Relaxed structures: Cmcm Ta3N5(110) on P63mc AlN(11-20)

1 cell of Ta3N5(110) on 2 of AlN(11-20), with [1-10] along [1-100]; the film is strained by −1.9% and −3.2% in the plane and +2.5% along its normal. The learned potential PET-MAD placed the film on the substrate, for up to three pairs of terminations. DFT then relaxed up to 6 Å on each side of the interface, with the rest of the substrate held and the rest of the film rigid, and the same atoms of each slab alone.

The strained slab of Cmcm Ta3N5(110) alone (70 N and 42 Ta atoms), relaxed in r2SCAN+rVV10:
112
Lattice="0 5.3721 0 -9.9436 0 0 0 0 38.4" pbc="T T F"
N -1.144 0.712 6.902
N -7.562 0.764 6.932
N -4.358 0.065 7.241
Ta -9.331 5.262 7.429
N -8.046 3.67 7.609
Ta -6.213 4.734 7.659
Ta -2.481 4.716 7.666
N -0.625 3.739 7.966
N -3.056 2.799 8.069
N -5.659 2.885 8.292
Ta -7.465 2.098 8.458
Ta -1.277 2.074 8.515
Ta -4.366 1.486 8.774
N -9.331 0.973 9
N -6.157 0.316 9.269
N -2.58 0.307 9.273
N -1.174 2.249 10.597
N -7.586 2.265 10.598
N -4.367 1.581 10.858
Ta -9.335 1.208 11.028
Ta -6.258 0.582 11.285
Ta -2.485 0.577 11.294
N -8.066 5.132 11.614
N -0.68 5.13 11.627
N -3.088 4.247 11.972
N -5.663 4.253 11.981
Ta -7.481 3.435 12.294
Ta -1.275 3.431 12.29
Ta -4.375 2.812 12.528
N -9.349 2.413 12.667
N -6.136 1.737 12.923
N -2.608 1.745 12.925
N -7.587 3.603 14.331
N -1.168 3.604 14.326
N -4.377 2.931 14.586
Ta -9.354 2.534 14.727
Ta -6.247 1.909 14.959
Ta -2.509 1.914 14.964
N -8.057 1.084 15.27
N -0.689 1.103 15.313
N -5.666 0.23 15.692
N -3.09 0.217 15.654
Ta -7.481 4.78 16.008
Ta -1.275 4.776 16.003
Ta -4.375 4.157 16.241
N -9.349 3.758 16.381
N -6.136 3.082 16.636
N -2.608 3.091 16.639
N -7.587 4.949 18.045
N -1.168 4.95 18.039
N -4.377 4.277 18.299
Ta -9.354 3.879 18.44
Ta -6.247 3.254 18.672
Ta -2.509 3.259 18.677
N -8.057 2.429 18.983
N -0.689 2.449 19.027
N -5.666 1.575 19.405
N -3.09 1.562 19.367
Ta -1.275 0.749 19.717
Ta -7.481 0.754 19.721
Ta -4.375 0.13 19.954
N -9.349 5.104 20.094
N -6.136 4.427 20.35
N -2.608 4.436 20.352
N -7.587 0.922 21.758
N -1.168 0.923 21.753
N -4.377 0.25 22.012
Ta -9.354 5.224 22.154
Ta -6.247 4.6 22.385
Ta -2.509 4.604 22.391
N -8.057 3.774 22.697
N -0.689 3.794 22.74
N -5.666 2.92 23.118
N -3.09 2.907 23.08
Ta -7.481 2.099 23.435
Ta -1.275 2.095 23.43
Ta -4.375 1.475 23.668
N -9.349 1.077 23.807
N -6.136 0.4 24.063
N -2.608 0.409 24.065
N -7.587 2.267 25.471
N -1.168 2.268 25.466
N -4.377 1.595 25.726
Ta -9.354 1.197 25.867
Ta -6.247 0.573 26.099
Ta -2.509 0.577 26.104
N -8.057 5.12 26.41
N -0.689 5.139 26.453
N -3.095 4.245 26.731
N -5.661 4.244 26.761
Ta -7.468 3.425 27.115
Ta -1.283 3.433 27.102
Ta -4.389 2.802 27.353
N -9.363 2.41 27.534
N -6.132 1.748 27.788
N -2.606 1.771 27.789
N -7.595 3.699 29.116
N -1.177 3.719 29.111
N -4.403 3.024 29.395
Ta -9.358 2.515 29.625
Ta -2.518 1.953 29.886
Ta -6.243 1.913 29.956
N -8.06 1.114 30.058
N -3.171 0.289 30.401
N -0.726 1.229 30.352
Ta -7.52 4.645 30.73
Ta -1.302 4.671 30.716
N -5.68 0.368 30.868
Ta -4.399 4.148 30.941
N -9.368 3.99 31.171
N -6.17 3.26 31.445
N -2.644 3.324 31.481
